Relaxed point defects in C2H2NS (P21/c)

Each is one defect in a periodic cell, named by the atoms that it adds and removes. Nearby atoms may have rearranged, and its site needn't be the most stable one. Unless it was free, the lattice is the bulk crystal's, which may come from another functional.

H in place of one N atom (C48H49N23S24, charge +1, atomic moments summing to 0.5 μB), loosely relaxed in r2SCAN+rVV10:
144
Lattice="-5.9362 0 9.5152 -6.6498 0 -9.4038 0 -14.5765 0" pbc="T T T"
C -6.035 -12.06 -8.086
H -7.193 -7.477 -8.119
C -6.989 -5.44 -7.817
C -5.963 -14.432 -7.543
N -7.444 -6.697 -7.481
H -7.155 -3.363 -7.205
C -6.892 -11.587 -7.09
H -7.117 -10.508 -7.124
C -7.475 -4.378 -7.001
H -6.718 -14.252 -6.773
S -4.669 -8.593 -6.465
C -8.326 -7 -6.491
C -7.509 -12.209 -6.082
C -8.354 -4.659 -6.005
N -4.355 -6.017 -5.877
N -8.757 -5.935 -5.765
H -8.815 -3.906 -5.369
H -4.162 -4.028 -5.317
H -4.965 -6.187 -5.055
S -4.244 -12.698 -4.955
S -8.331 -12.762 -4.882
H -9.363 -6.106 -4.939
H -6.539 -0.649 -4.605
H -5.718 -8.403 -4.516
S -6.716 -1.971 -4.36
H -6.275 -10.603 -4.102
N -6.311 -8.576 -3.681
H -3.883 -14.326 -3.449
C -6.711 -9.854 -3.444
C -2.695 -9.869 -3.443
S -6.204 -5.951 -3.223
C -3.57 -1.767 -3.077
S -10.381 -5.919 -2.969
C -7.764 -1.785 -3.007
H -7.655 -14.297 -2.945
C -6.726 -7.516 -2.94
C -2.589 -7.55 -2.869
N -4.069 -0.513 -2.772
H -8.022 -3.91 -2.626
N -8.115 -0.553 -2.568
C -3.522 -10.151 -2.403
C -7.567 -10.138 -2.428
H -3.565 -3.811 -2.327
C -8.297 -2.897 -2.349
H -7.874 -11.155 -2.217
H -3.881 -11.158 -2.233
C -3.941 -2.805 -2.178
N -7.588 -7.823 -1.934
N -3.438 -7.849 -1.849
C -4.933 -0.218 -1.764
S -1.291 -13.261 -1.663
S -5.57 -13.257 -1.563
C -8.039 -9.083 -1.594
C -9.071 -0.288 -1.612
C -3.925 -9.099 -1.533
S -9.571 -13.317 -1.321
H -7.836 -7.044 -1.298
C -9.17 -2.661 -1.313
H -3.644 -7.077 -1.188
C -4.773 -2.519 -1.142
N -1.06 -1.287 -1.134
N -9.536 -1.409 -0.98
N -5.26 -1.26 -0.959
H -9.625 -3.463 -0.736
H -0.983 -3.308 -0.67
H -5.097 -3.263 -0.421
S -9.047 -9.297 -0.285
H -1.66 -1.121 -0.304
S -4.929 -9.298 -0.216
S -0.74 -9.194 -0.175
H -10.17 -1.278 -0.149
H -5.876 -1.084 -0.138
H -2.426 -13.465 0.241
S -3.508 -5.355 0.241
S -7.67 -5.289 0.156
S -11.893 -5.24 0.405
H -10.899 -13.488 0.481
H -6.655 -13.36 0.456
H -3.164 -11.289 0.559
H -11.584 -11.356 0.702
H -7.379 -11.181 0.854
N -3.052 -13.302 1.053
H -8.959 -7.52 1.12
H -4.805 -7.567 1.205
N -11.56 -13.347 1.264
N -7.277 -13.213 1.268
C -3.516 -12.041 1.258
C -7.758 -11.964 1.504
C -8.64 -5.506 1.498
C -4.522 -5.544 1.551
S -2.801 -1.322 1.611
S -11.274 -1.385 1.747
S -7.084 -1.265 1.687
C -3.401 -14.356 1.838
N -9.151 -6.753 1.791
N -5.018 -6.792 1.862
C -7.665 -14.301 1.984
C -4.359 -11.76 2.288
H -8.606 -3.47 2.262
H -4.555 -3.484 2.254
H -4.726 -10.753 2.45
C -8.991 -4.472 2.409
C -4.922 -4.489 2.42
C -8.663 -11.735 2.494
H -9.052 -10.739 2.669
N -4.276 -14.065 2.838
C -9.991 -7.057 2.818
C -5.863 -7.088 2.885
N -8.57 -14.056 2.968
S -6.43 -8.639 3.144
C -4.756 -12.812 3.158
S -2.201 -8.562 3.194
C -9.097 -12.825 3.294
C -9.805 -4.763 3.456
C -5.752 -4.77 3.458
H -4.487 -0.26 3.496
H -8.795 -0.274 3.591
N -6.205 -6.034 3.673
H -6.098 -4.021 4.163
S -5.735 -12.61 4.495
H -6.808 -6.201 4.502
H -7.58 -8.435 5.029
H -3.43 -8.334 5.044
S -4.259 -1.952 4.976
S -8.556 -1.978 5.086
H -4.24 -10.492 5.317
H -8.279 -10.617 5.369
H -5.578 -14.323 5.926
N -8.185 -8.603 5.857
N -4.032 -8.501 5.871
C -4.524 -9.754 6.058
C -5.295 -1.769 6.276
S -7.952 -6.001 6.392
N -5.784 -0.52 6.589
C -4.329 -7.46 6.689
H -5.372 -3.843 6.941
C -5.337 -10.037 7.108
C -5.718 -2.831 7.12
H -5.73 -11.035 7.257
C -6.647 -0.229 7.601
N -5.157 -7.756 7.724
C -5.684 -8.997 8.015
C -6.557 -2.551 8.155
H -5.347 -6.988 8.393

H in place of one N atom (C48H49N23S24, charge -1, atomic moments summing to 0.5 μB), loosely relaxed in r2SCAN+rVV10:
144
Lattice="-5.9362 0 9.5152 -6.6498 0 -9.4038 0 -14.5765 0" pbc="T T T"
H -7.262 -7.57 -8.161
C -6.074 -12.33 -7.959
C -7.017 -5.534 -7.881
C -5.997 -0.203 -7.72
N -7.489 -6.779 -7.529
H -7.049 -3.459 -7.227
H -7.211 -10.878 -6.977
C -7.416 -4.461 -7.034
H -6.821 -0.187 -7.017
C -6.909 -11.923 -6.928
C -8.324 -7.062 -6.491
S -4.596 -8.546 -6.291
C -8.243 -4.723 -5.988
N -4.499 -5.915 -5.871
C -7.347 -12.679 -5.845
H -6.942 -13.676 -5.696
N -8.691 -5.985 -5.745
H -4.529 -3.874 -5.489
H -8.593 -3.955 -5.304
H -5.102 -6.089 -5.044
S -4.066 -12.631 -4.885
H -9.28 -6.153 -4.907
S -6.867 -1.636 -4.686
S -8.422 -12.206 -4.634
H -5.719 -8.422 -4.373
H -6.304 -10.631 -3.915
H -3.907 -14.362 -3.459
H -8.194 -14.038 -3.497
N -6.303 -8.588 -3.531
C -6.695 -9.862 -3.256
C -2.589 -9.903 -3.34
C -7.836 -1.533 -3.335
C -3.713 -1.826 -3.162
S -6.201 -5.947 -3.131
S -10.425 -6.039 -3.006
N -8.345 -0.319 -2.906
C -2.537 -7.569 -2.824
C -6.7 -7.511 -2.804
H -7.829 -3.637 -2.79
N -4.154 -0.566 -2.82
H -3.867 -3.897 -2.53
C -8.204 -2.654 -2.533
C -3.424 -10.177 -2.303
C -4.192 -2.882 -2.342
C -7.513 -10.12 -2.199
H -3.769 -11.187 -2.118
H -7.835 -11.133 -1.989
N -3.376 -7.863 -1.794
N -7.54 -7.792 -1.776
C -5.008 -0.259 -1.806
C -9.158 -0.12 -1.829
S -1.403 -13.227 -1.721
S -5.48 -13.269 -1.483
C -3.836 -9.117 -1.45
C -9.021 -2.479 -1.463
S -9.722 -13.186 -1.386
C -7.974 -9.048 -1.397
C -5.044 -2.599 -1.323
H -3.606 -7.078 -1.155
H -7.793 -6.997 -1.161
N -5.437 -1.323 -1.078
N -9.475 -1.243 -1.134
N -1.1 -1.226 -1.134
H -9.349 -3.287 -0.818
H -5.452 -3.352 -0.656
H -0.88 -3.205 -0.55
H -10.081 -1.176 -0.28
H -1.713 -1.058 -0.313
H -6.021 -1.148 -0.237
S -4.818 -9.311 -0.122
S -0.664 -9.345 -0.135
S -8.988 -9.221 -0.085
S -3.544 -5.297 0.232
S -7.707 -5.238 0.238
H -2.382 -13.425 0.283
S -11.97 -5.363 0.297
H -6.652 -13.465 0.411
H -10.887 -13.627 0.494
H -7.38 -11.283 0.739
H -11.649 -11.596 0.843
H -2.857 -11.217 0.764
N -2.973 -13.256 1.117
N -7.272 -13.301 1.225
N -11.565 -13.596 1.276
H -8.908 -7.48 1.274
H -4.764 -7.539 1.252
C -7.744 -12.04 1.425
C -3.309 -11.97 1.399
S -11.224 -1.668 1.412
S -2.975 -1.32 1.487
C -4.538 -5.501 1.556
C -8.721 -5.432 1.552
S -7.075 -1.336 1.705
C -3.414 -14.32 1.831
N -4.999 -6.756 1.891
N -9.158 -6.692 1.905
C -7.652 -14.367 1.974
H -4.615 -3.433 2.227
H -8.883 -3.349 2.153
C -8.613 -11.777 2.432
C -4.155 -11.688 2.425
C -9.188 -4.367 2.363
C -4.958 -4.444 2.409
H -8.987 -10.774 2.592
H -4.43 -10.666 2.653
N -4.262 -14.005 2.849
C -5.841 -7.057 2.918
C -10.019 -6.985 2.916
N -8.535 -14.079 2.966
C -4.679 -12.743 3.217
S -6.349 -8.62 3.214
S -2.174 -8.621 3.233
C -9.021 -12.827 3.301
C -5.796 -4.724 3.442
C -10.043 -4.641 3.383
H -4.541 -0.214 3.464
H -8.761 -0.281 3.609
N -6.226 -5.993 3.672
H -6.161 -3.967 4.13
S -5.746 -12.539 4.487
H -6.82 -6.166 4.506
S -4.405 -1.952 4.906
H -7.499 -8.466 5.104
H -3.268 -8.504 5.145
S -8.61 -2.03 5.063
H -8.16 -10.663 5.491
H -3.868 -10.707 5.563
H -5.685 -14.299 5.871
N -8.093 -8.636 5.939
N -3.872 -8.674 5.973
C -4.28 -9.948 6.222
C -5.362 -1.735 6.258
S -7.965 -6.007 6.389
N -5.873 -0.486 6.548
C -4.281 -7.606 6.704
H -5.3 -3.759 7.046
C -5.131 -10.221 7.246
C -5.701 -2.762 7.177
H -5.451 -11.236 7.446
C -6.726 -0.185 7.565
N -5.141 -7.899 7.714
C -5.588 -9.157 8.067
C -6.522 -2.472 8.222
H -5.392 -7.113 8.345

H in place of one S atom (C48H49N24S23, charge +1), loosely relaxed in r2SCAN+rVV10:
144
Lattice="-5.9362 0 9.5152 -6.6498 0 -9.4038 0 -14.5765 0" pbc="T T T"
H -6.226 -5.274 -8.61
H -7.101 -7.408 -8.188
C -5.906 -12.03 -8.142
C -6.921 -5.38 -7.776
C -5.834 -14.351 -7.582
N -7.344 -6.628 -7.53
H -7.006 -3.301 -7.187
C -6.758 -11.749 -7.122
H -7.111 -10.74 -6.954
C -7.353 -4.316 -7.017
N -6.694 -14.052 -6.575
C -8.242 -6.949 -6.541
C -7.176 -12.798 -6.257
S -4.701 -8.621 -6.303
C -8.261 -4.606 -6.009
H -6.924 -0.251 -5.927
N -8.655 -5.865 -5.803
N -4.434 -6.024 -5.747
H -8.692 -3.849 -5.356
H -4.284 -4.014 -5.239
H -9.311 -6.049 -5
S -8.18 -12.588 -4.941
S -4.005 -12.59 -4.917
H -5.017 -6.199 -4.903
S -6.809 -2.009 -4.497
H -5.765 -8.477 -4.355
H -6.413 -10.674 -3.96
H -8.075 -14.34 -3.538
H -3.893 -14.332 -3.501
N -6.369 -8.642 -3.529
C -2.658 -9.83 -3.355
C -6.799 -9.91 -3.29
S -10.459 -5.941 -3.208
C -7.791 -1.783 -3.164
C -3.638 -1.785 -3.159
S -6.228 -6.017 -3.082
N -8.281 -0.53 -2.87
C -6.76 -7.574 -2.787
C -2.536 -7.518 -2.764
N -4.117 -0.531 -2.849
H -3.695 -3.848 -2.465
H -7.791 -3.824 -2.412
C -7.659 -10.176 -2.271
C -3.486 -10.112 -2.315
C -8.163 -2.818 -2.264
C -4.051 -2.838 -2.299
H -3.853 -11.12 -2.156
H -8.007 -11.185 -2.088
N -7.626 -7.859 -1.78
N -3.389 -7.815 -1.752
C -9.12 -0.216 -1.845
C -4.969 -0.231 -1.832
S -5.524 -13.254 -1.569
S -9.701 -13.246 -1.598
S -1.282 -13.311 -1.546
C -8.102 -9.109 -1.443
C -3.884 -9.064 -1.438
C -4.891 -2.552 -1.269
C -8.978 -2.517 -1.221
H -7.862 -7.075 -1.144
H -3.602 -7.041 -1.094
N -1.174 -1.357 -1.078
N -5.333 -1.286 -1.054
N -9.446 -1.258 -1.033
H -1.226 -3.38 -0.669
H -5.253 -3.301 -0.571
H -9.285 -3.251 -0.485
H -1.784 -1.186 -0.255
S -0.617 -9.112 -0.181
H -10.042 -1.082 -0.203
H -5.934 -1.117 -0.225
S -9.135 -9.29 -0.144
S -4.885 -9.261 -0.12
H -10.792 -13.465 0.336
H -6.644 -13.469 0.342
H -2.486 -13.53 0.317
S -7.768 -5.329 0.265
S -3.495 -5.292 0.302
H -3.235 -11.358 0.624
H -11.467 -11.281 0.682
H -7.323 -11.285 0.689
N -3.089 -13.361 1.144
N -11.394 -13.296 1.165
N -7.243 -13.299 1.173
H -9.074 -7.542 1.228
C -3.557 -12.101 1.346
H -4.78 -7.505 1.28
C -7.683 -12.032 1.39
C -8.763 -5.519 1.588
C -4.548 -5.467 1.59
S -2.855 -1.384 1.678
S -11.207 -1.328 1.673
S -7.053 -1.329 1.691
C -3.418 -14.408 1.944
N -9.285 -6.764 1.886
N -5.021 -6.719 1.915
C -7.603 -14.349 1.956
H -4.653 -3.387 2.221
H -8.747 -3.466 2.325
C -4.377 -11.813 2.39
C -8.517 -11.743 2.423
C -5 -4.397 2.405
H -4.752 -10.809 2.547
C -9.125 -4.47 2.481
H -8.873 -10.734 2.589
C -5.89 -7.005 2.923
N -4.25 -14.108 2.975
N -8.448 -14.049 2.978
C -10.072 -7.074 2.953
S -2.121 -8.495 3.109
S -6.404 -8.563 3.225
C -4.744 -12.857 3.284
C -8.928 -12.794 3.288
C -5.865 -4.667 3.42
C -9.918 -4.76 3.549
H -4.454 -0.302 3.635
H -8.669 -0.246 3.632
N -6.294 -5.934 3.658
H -6.258 -3.904 4.086
H -6.876 -6.103 4.497
S -5.714 -12.645 4.624
H -3.287 -8.453 5.017
S -8.559 -1.988 5.046
H -7.534 -8.39 5.127
S -4.348 -2.069 5.067
H -8.259 -10.577 5.448
H -3.953 -10.646 5.487
N -3.895 -8.597 5.841
N -8.136 -8.564 5.955
H -5.572 -14.396 6.055
C -4.329 -9.856 6.13
C -5.367 -1.859 6.368
C -4.307 -7.5 6.521
S -7.877 -5.967 6.515
N -5.82 -0.6 6.694
H -5.523 -3.934 6.985
C -5.168 -10.091 7.175
C -5.837 -2.919 7.196
H -5.492 -11.098 7.408
N -5.182 -7.757 7.532
C -6.693 -0.297 7.693
C -5.602 -8.998 7.97
H -5.579 -6.944 7.984
C -6.706 -2.632 8.2

H in place of one S atom (C48H49N24S23, charge -1), loosely relaxed in r2SCAN+rVV10:
144
Lattice="-5.9362 0 9.5152 -6.6498 0 -9.4038 0 -14.5765 0" pbc="T T T"
H -6.363 -5.133 -8.589
H -6.992 -7.358 -7.953
C -7.054 -5.263 -7.766
C -5.82 -14.269 -7.648
N -7.305 -6.579 -7.367
H -7.493 -3.202 -7.356
C -7.706 -4.234 -7.105
C -6.532 -11.635 -7.019
H -6.808 -10.613 -6.789
N -6.666 -13.97 -6.628
C -8.229 -6.907 -6.423
C -7.046 -12.7 -6.234
S -4.345 -8.677 -6.126
S -8.575 -8.514 -6.057
C -8.591 -4.535 -6.103
N -4.656 -6.034 -5.983
H -6.945 -0.187 -6.019
H -5.069 -3.993 -5.869
N -8.831 -5.874 -5.804
H -5.227 -6.208 -5.14
S -3.871 -12.614 -4.855
S -8.056 -12.504 -4.92
S -6.854 -1.955 -4.642
H -5.601 -8.475 -4.327
H -9.818 -8.376 -4.237
H -6.173 -10.68 -3.901
H -8.089 -14.298 -3.616
H -3.886 -14.428 -3.533
N -6.205 -8.647 -3.498
C -2.451 -9.88 -3.27
C -3.762 -1.912 -3.289
C -7.829 -1.759 -3.308
C -6.588 -9.923 -3.243
S -6.202 -6.008 -3.131
S -10.453 -5.886 -3.019
N -8.316 -0.507 -2.976
N -4.145 -0.638 -2.907
C -6.654 -7.58 -2.785
C -2.454 -7.547 -2.761
H -3.952 -3.989 -2.682
H -7.855 -3.82 -2.605
C -4.232 -2.966 -2.462
C -8.214 -2.813 -2.434
C -7.437 -10.211 -2.219
C -3.291 -10.166 -2.239
H -3.618 -11.182 -2.055
H -7.748 -11.228 -2.019
C -4.959 -0.326 -1.864
C -9.133 -0.215 -1.933
N -7.498 -7.884 -1.76
N -3.303 -7.85 -1.744
S -9.655 -13.23 -1.621
S -5.407 -13.325 -1.526
S -1.302 -13.323 -1.374
C -7.91 -9.15 -1.403
C -3.742 -9.112 -1.397
C -5.036 -2.673 -1.407
C -9.033 -2.538 -1.387
C -1.004 -2.685 -1.327
N -9.483 -1.273 -1.158
H -7.762 -7.092 -1.135
H -3.556 -7.063 -1.109
N -5.381 -1.385 -1.126
N -1.366 -1.399 -1.043
H -5.447 -3.427 -0.743
H -1.477 -3.446 -0.709
H -9.35 -3.298 -0.681
H -5.967 -1.208 -0.289
H -10.079 -1.1 -0.329
H -1.955 -1.223 -0.208
S -8.908 -9.36 -0.082
S -4.739 -9.311 -0.074
S -0.559 -9.19 -0.084
S -7.761 -5.326 0.183
S -3.553 -5.279 0.178
H -10.701 -13.378 0.334
H -6.548 -13.512 0.376
H -2.501 -13.476 0.48
H -7.063 -11.293 0.838
H -11.182 -11.156 0.832
H -3.093 -11.26 0.893
N -7.136 -13.336 1.212
N -11.277 -13.201 1.178
N -3.091 -13.296 1.313
H -8.822 -7.574 1.334
H -4.588 -7.505 1.374
C -8.883 -5.491 1.43
C -7.484 -12.049 1.493
C -11.626 -11.917 1.467
C -4.566 -5.437 1.499
S -11.334 -1.27 1.505
C -3.475 -12.016 1.571
S -7.162 -1.403 1.584
S -3.021 -1.347 1.74
H -9.365 -3.42 1.81
C -7.584 -14.4 1.931
N -9.19 -6.782 1.882
N -4.896 -6.709 1.951
H -4.863 -3.352 2.001
C -3.493 -14.354 2.061
C -9.559 -4.45 2.082
C -5.121 -4.373 2.25
C -8.309 -11.758 2.534
C -4.293 -11.73 2.619
H -8.591 -10.734 2.75
H -4.599 -10.71 2.82
C -10.006 -7.088 2.922
C -5.78 -7.003 2.944
N -8.413 -14.088 2.963
N -4.313 -14.053 3.103
C -10.466 -4.744 3.078
C -8.803 -12.817 3.341
S -6.172 -8.587 3.343
C -5.985 -4.641 3.272
C -4.735 -12.785 3.46
N -6.304 -5.934 3.585
H -8.697 -0.303 3.573
H -4.563 -0.263 3.731
H -6.466 -3.878 3.874
H -2.48 -3.813 3.9
H -6.889 -6.109 4.417
H -2.775 -6.081 4.414
S -5.713 -12.585 4.797
S -8.752 -2.136 4.872
S -4.559 -2.084 5.075
H -7.377 -8.426 5.181
H -8 -10.632 5.565
H -3.766 -10.578 5.606
N -7.978 -8.605 6.011
N -3.786 -8.54 5.993
H -5.685 -14.406 6.166
C -4.184 -9.814 6.254
C -5.567 -1.892 6.389
S -7.889 -5.979 6.453
C -4.239 -7.465 6.69
N -5.973 -0.624 6.765
H -5.785 -3.977 6.941
C -6.071 -2.961 7.179
C -5.028 -10.097 7.285
H -5.329 -11.116 7.493
N -5.109 -7.774 7.697
C -6.822 -0.329 7.786
C -5.514 -9.036 8.094
H -5.509 -6.982 8.189

N in place of one C atom (C47H48N25S24, charge +1), loosely relaxed in r2SCAN+rVV10:
144
Lattice="-5.9362 0 9.5152 -6.6498 0 -9.4038 0 -14.5765 0" pbc="T T T"
H -7.122 -7.649 -8.182
C -5.969 -11.862 -8.064
C -6.951 -5.611 -7.853
C -5.948 -14.185 -7.543
N -7.366 -6.888 -7.525
H -7.106 -3.554 -7.16
N -6.827 -11.623 -7.083
C -7.399 -4.58 -6.982
H -7.18 -10.66 -6.928
N -6.836 -13.875 -6.556
C -8.176 -7.225 -6.491
C -7.29 -12.629 -6.231
S -8.625 -8.813 -6.179
S -4.615 -8.657 -6.24
C -8.216 -4.898 -5.945
H -7.073 -0.08 -5.885
N -8.592 -6.187 -5.722
N -4.442 -6.045 -5.743
H -8.619 -4.166 -5.25
H -4.337 -4.034 -5.234
S -4.097 -12.54 -5.003
S -8.287 -12.315 -4.973
H -9.179 -6.369 -4.884
H -5.032 -6.217 -4.906
S -6.964 -1.807 -4.585
H -5.664 -8.434 -4.279
H -6.216 -10.629 -3.852
H -3.971 -14.299 -3.558
H -8.177 -14.19 -3.454
N -6.272 -8.601 -3.456
C -2.596 -9.846 -3.387
C -6.67 -9.875 -3.213
C -3.679 -1.746 -3.225
C -7.896 -1.641 -3.21
S -10.352 -6.067 -3.027
S -6.192 -5.974 -3.021
N -4.178 -0.5 -2.907
C -2.502 -7.523 -2.83
N -8.386 -0.405 -2.84
C -6.706 -7.535 -2.73
H -3.692 -3.807 -2.521
H -7.87 -3.714 -2.544
C -3.432 -10.124 -2.352
C -4.064 -2.803 -2.355
C -8.24 -2.715 -2.343
H -3.793 -11.131 -2.182
C -7.55 -10.157 -2.217
H -7.868 -11.173 -2.017
C -5.012 -0.21 -1.874
N -3.352 -7.818 -1.809
C -9.199 -0.141 -1.783
N -7.59 -7.834 -1.74
S -1.31 -13.306 -1.559
S -5.576 -13.234 -1.608
S -9.748 -13.171 -1.459
C -3.832 -9.068 -1.487
C -8.043 -9.093 -1.414
C -9.045 -2.474 -1.275
C -4.888 -2.529 -1.309
H -3.572 -7.039 -1.159
H -7.858 -7.049 -1.115
N -1.177 -1.357 -1.117
N -5.344 -1.266 -1.086
N -9.515 -1.22 -1.025
H -1.133 -3.388 -0.685
H -5.219 -3.283 -0.602
H -9.349 -3.249 -0.58
H -1.779 -1.189 -0.288
H -5.944 -1.1 -0.256
S -0.683 -9.355 -0.227
S -4.826 -9.262 -0.16
H -10.094 -1.062 -0.19
S -9.098 -9.293 -0.134
S -3.469 -5.296 0.249
H -2.526 -13.49 0.272
H -6.62 -13.404 0.346
S -11.92 -5.361 0.33
S -7.758 -5.302 0.296
H -10.847 -13.25 0.379
H -3.296 -11.312 0.581
H -7.221 -11.201 0.744
H -11.569 -11.035 0.827
N -3.118 -13.316 1.108
N -7.216 -13.229 1.177
N -11.478 -13.089 1.215
H -4.737 -7.526 1.229
C -3.603 -12.06 1.306
H -8.987 -7.552 1.29
C -7.627 -11.957 1.411
C -8.73 -5.524 1.631
C -4.478 -5.498 1.564
S -7.121 -1.277 1.637
S -2.835 -1.331 1.667
S -11.338 -1.13 1.703
C -3.433 -14.369 1.912
C -7.626 -14.289 1.925
N -9.202 -6.782 1.949
N -4.958 -6.752 1.884
H -4.542 -3.439 2.258
C -4.423 -11.78 2.352
C -8.488 -11.67 2.425
C -4.897 -4.448 2.425
H -8.761 -3.475 2.358
H -4.801 -10.777 2.511
C -9.122 -4.483 2.518
H -8.818 -10.653 2.606
N -4.27 -14.074 2.943
N -8.492 -13.987 2.93
C -5.811 -7.054 2.899
C -10.025 -7.093 2.985
C -4.785 -12.829 3.243
C -8.958 -12.73 3.242
S -6.359 -8.609 3.173
C -5.741 -4.73 3.452
C -9.937 -4.776 3.564
H -4.471 -0.272 3.606
H -8.735 -0.189 3.575
N -6.182 -5.997 3.668
H -6.107 -3.98 4.146
H -6.781 -6.168 4.499
S -5.769 -12.632 4.573
S -4.369 -2.011 4.999
S -8.615 -1.932 4.969
H -3.257 -8.527 5.079
H -7.482 -8.415 5.08
H -4.004 -10.686 5.389
H -8.176 -10.597 5.429
N -3.891 -8.678 5.881
N -8.079 -8.583 5.913
H -5.64 -14.369 5.997
C -4.354 -9.935 6.089
C -5.391 -1.828 6.304
S -7.884 -5.97 6.417
C -4.262 -7.614 6.646
N -5.868 -0.576 6.638
H -5.477 -3.902 6.956
C -5.208 -10.213 7.11
C -5.826 -2.893 7.14
H -5.583 -11.216 7.269
N -5.131 -7.903 7.655
C -6.722 -0.29 7.654
C -5.604 -9.155 7.965
C -6.683 -2.625 8.159
H -5.355 -7.124 8.303

N in place of one C atom (C47H48N25S24, charge -1), loosely relaxed in r2SCAN+rVV10:
144
Lattice="-5.9362 0 9.5152 -6.6498 0 -9.4038 0 -14.5765 0" pbc="T T T"
C -6.069 -11.882 -8.176
H -7.175 -7.591 -8.202
C -6.948 -5.558 -7.867
C -5.827 -14.171 -7.532
N -7.389 -6.827 -7.534
H -7.061 -3.495 -7.184
N -6.934 -11.682 -7.121
H -7.333 -10.752 -6.982
C -7.383 -4.514 -7.008
N -6.724 -13.892 -6.496
C -8.221 -7.144 -6.51
S -4.585 -8.6 -6.274
C -7.264 -12.649 -6.241
C -8.213 -4.812 -5.972
N -4.473 -5.975 -5.813
H -6.902 -0.067 -5.815
N -8.616 -6.094 -5.746
H -4.449 -3.946 -5.367
H -8.595 -4.067 -5.281
H -5.071 -6.147 -4.983
S -4.04 -12.667 -4.931
S -8.253 -12.397 -4.926
H -9.209 -6.273 -4.913
S -6.923 -1.887 -4.509
H -5.708 -8.393 -4.357
H -6.327 -10.593 -3.958
H -3.932 -14.389 -3.538
H -8.14 -14.221 -3.494
N -6.309 -8.56 -3.53
C -2.633 -9.883 -3.395
C -6.723 -9.835 -3.287
C -3.63 -1.834 -3.161
C -7.886 -1.678 -3.164
S -6.203 -5.936 -3.083
S -10.369 -6.04 -3.047
C -2.565 -7.556 -2.852
N -4.144 -0.583 -2.873
C -6.715 -7.5 -2.786
N -8.362 -0.417 -2.849
C -3.47 -10.161 -2.359
H -3.653 -3.879 -2.432
H -7.918 -3.73 -2.445
C -7.569 -10.115 -2.26
C -4.03 -2.875 -2.283
C -8.269 -2.719 -2.276
H -3.816 -11.172 -2.179
H -7.904 -11.128 -2.074
C -4.99 -0.279 -1.854
N -7.574 -7.79 -1.773
N -3.425 -7.845 -1.839
C -9.179 -0.111 -1.807
S -5.542 -13.3 -1.588
S -1.322 -13.258 -1.581
S -9.723 -13.13 -1.542
C -3.879 -9.106 -1.5
C -8.017 -9.053 -1.431
C -4.881 -2.593 -1.261
H -3.638 -7.069 -1.187
C -9.077 -2.427 -1.224
H -7.817 -7.008 -1.138
N -5.345 -1.329 -1.069
N -1.069 -1.276 -1.034
N -9.518 -1.155 -1.007
H -5.232 -3.337 -0.553
H -0.937 -3.28 -0.517
H -9.413 -3.171 -0.51
S -0.797 -9.244 -0.267
S -4.862 -9.302 -0.165
H -5.938 -1.155 -0.236
H -1.677 -1.111 -0.209
H -10.092 -0.976 -0.159
S -9.034 -9.243 -0.119
H -6.664 -13.52 0.333
H -2.438 -13.483 0.306
S -11.887 -5.348 0.327
S -7.705 -5.262 0.282
S -3.471 -5.337 0.266
H -10.854 -13.266 0.383
H -7.463 -11.356 0.61
H -3.093 -11.292 0.666
H -11.684 -11.064 0.723
N -3.04 -13.315 1.135
N -7.273 -13.354 1.155
N -11.47 -13.121 1.204
C -7.79 -12.105 1.323
H -4.735 -7.56 1.257
H -8.914 -7.51 1.296
C -3.467 -12.041 1.358
C -8.712 -5.466 1.598
C -4.491 -5.524 1.576
S -2.907 -1.357 1.617
S -7.006 -1.371 1.699
S -11.164 -1.143 1.773
C -3.427 -14.371 1.9
N -4.961 -6.782 1.904
N -9.153 -6.731 1.94
C -7.598 -14.403 1.956
H -4.569 -3.457 2.246
C -8.657 -11.84 2.332
H -8.824 -3.397 2.258
C -4.315 -11.758 2.381
C -4.917 -4.467 2.423
C -9.157 -4.412 2.438
H -9.063 -10.845 2.467
H -4.66 -10.746 2.555
N -4.277 -14.067 2.914
C -5.819 -7.074 2.918
N -8.442 -14.112 2.975
C -10.009 -7.034 2.952
C -9.007 -12.878 3.238
C -4.747 -12.807 3.234
S -2.063 -8.719 3.196
S -6.352 -8.632 3.2
C -5.769 -4.743 3.447
C -9.999 -4.698 3.468
H -8.649 -0.307 3.635
H -4.515 -0.266 3.559
N -6.205 -6.013 3.673
H -6.143 -3.986 4.129
S -5.772 -12.605 4.538
H -6.81 -6.182 4.499
S -8.547 -2.042 5.048
S -4.39 -1.997 4.994
H -3.258 -8.516 5.104
H -7.522 -8.444 5.074
H -8.206 -10.638 5.43
H -3.95 -10.698 5.493
N -3.882 -8.666 5.915
N -8.129 -8.614 5.899
H -5.656 -14.343 5.973
C -4.334 -9.928 6.155
C -5.357 -1.786 6.34
S -7.952 -6 6.391
N -5.847 -0.531 6.644
C -4.271 -7.591 6.652
H -5.356 -3.831 7.069
C -5.214 -10.18 7.162
C -5.721 -2.825 7.232
H -5.581 -11.183 7.344
N -5.15 -7.858 7.651
C -6.684 -0.228 7.679
C -5.651 -9.103 7.977
H -5.383 -7.069 8.282
C -6.54 -2.536 8.284
